Relaxed crystal structures

LaFe5P3 (Cmcm), relaxed in r2SCAN:
{"group": "Cmcm", "cell": {"a": 3.723, "b": 11.959, "c": 11.649}, "sites": [["La", "4c", 0, 0.1542, 0.25], ["Fe", "4a", 0, 0, 0], ["Fe", "8f", 0, 0.191, 0.556], ["Fe", "8f", 0, 0.4364, 0.1445], ["P", "4c", 0, 0.8728, 0.25], ["P", "8f", 0, 0.3831, 0.5519]]}

SrFe5P3 (Cmcm), relaxed in r2SCAN:
{"group": "Cmcm", "cell": {"a": 3.65, "b": 12.013, "c": 11.929}, "sites": [["Sr", "4c", 0, 0.1599, 0.25], ["Fe", "4a", 0, 0, 0], ["Fe", "8f", 0, 0.1886, 0.5643], ["Fe", "8f", 0, 0.4444, 0.1438], ["P", "4c", 0, 0.8771, 0.25], ["P", "8f", 0, 0.3769, 0.5472]]}

Li5VP3 (Imm2), relaxed in r2SCAN:
{"group": "Imm2", "cell": {"a": 4.064, "b": 12.286, "c": 5.861}, "sites": [["V", "2a", 0, 0, 0], ["Li", "4d", 0, 0.3393, 0.027], ["Li", "2a", 0, 0, 0.5004], ["Li", "4d", 0, 0.3215, 0.5298], ["P", "2b", 0, 0.5, 0.727], ["P", "4d", 0, 0.1551, 0.7887]]}

Li5NbP3 (Imm2), relaxed in r2SCAN:
{"group": "Imm2", "cell": {"a": 4.152, "b": 12.5, "c": 5.944}, "sites": [["Nb", "2a", 0, 0, 0], ["Li", "4d", 0, 0.3385, 0.0252], ["Li", "2a", 0, 0, 0.5014], ["Li", "4d", 0, 0.3199, 0.5206], ["P", "2b", 0, 0.5, 0.7348], ["P", "4d", 0, 0.1598, 0.7803]]}

YFe5P3 (Pnma), relaxed in r2SCAN:
{"group": "Pnma", "cell": {"a": 12.296, "b": 3.625, "c": 10.749}, "sites": [["Y", "4c", 0.2921, 0.25, 0.9127], ["Fe", "4c", 0.5036, 0.25, 0.0895], ["Fe", "4c", 0.3171, 0.25, 0.2104], ["Fe", "4c", 0.0647, 0.25, 0.0365], ["Fe", "4c", 0.3101, 0.25, 0.6195], ["Fe", "4c", 0.5236, 0.25, 0.7202], ["P", "4c", 0.3797, 0.75, 0.0882], ["P", "4c", 0.1156, 0.75, 0.912], ["P", "4c", 0.3786, 0.75, 0.7371]]}

LaFe5P3 (Cmcm), relaxed in PBEsol:
{"group": "Cmcm", "cell": {"a": 3.703, "b": 11.705, "c": 10.868}, "sites": [["La", "4c", 0, 0.1755, 0.25], ["Fe", "4a", 0, 0, 0], ["Fe", "8f", 0, 0.1896, 0.5622], ["Fe", "8f", 0, 0.4576, 0.1406], ["P", "4c", 0, 0.8953, 0.25], ["P", "8f", 0, 0.3714, 0.5401]]}

AcFe5P3 (Cmcm), relaxed in r2SCAN:
{"group": "Cmcm", "cell": {"a": 3.769, "b": 12.012, "c": 11.846}, "sites": [["Ac", "4c", 0, 0.1542, 0.25], ["Fe", "4a", 0, 0, 0], ["Fe", "8f", 0, 0.1898, 0.5571], ["Fe", "8f", 0, 0.4365, 0.1448], ["P", "4c", 0, 0.8749, 0.25], ["P", "8f", 0, 0.3829, 0.5478]]}

LaFe5P3 (Pnma), relaxed in r2SCAN:
{"group": "Pnma", "cell": {"a": 12.431, "b": 3.744, "c": 11.001}, "sites": [["La", "4c", 0.2934, 0.25, 0.9093], ["Fe", "4c", 0.5008, 0.25, 0.1002], ["Fe", "4c", 0.322, 0.25, 0.207], ["Fe", "4c", 0.0638, 0.25, 0.0335], ["Fe", "4c", 0.3097, 0.25, 0.616], ["Fe", "4c", 0.5232, 0.25, 0.7182], ["P", "4c", 0.3844, 0.75, 0.0873], ["P", "4c", 0.112, 0.75, 0.911], ["P", "4c", 0.3769, 0.75, 0.7274]]}

LaFe5P3 (P4mm), relaxed in r2SCAN:
{"group": "P4mm", "cell": {"a": 3.853, "c": 8.606}, "sites": [["La", "1a", 0, 0, 0], ["Fe", "1b", 0.5, 0.5, 0.5003], ["Fe", "2c", 0.5, 0, 0.3246], ["Fe", "2c", 0.5, 0, 0.663], ["P", "1a", 0, 0, 0.4731], ["P", "1b", 0.5, 0.5, 0.1901], ["P", "1b", 0.5, 0.5, 0.8107]]}
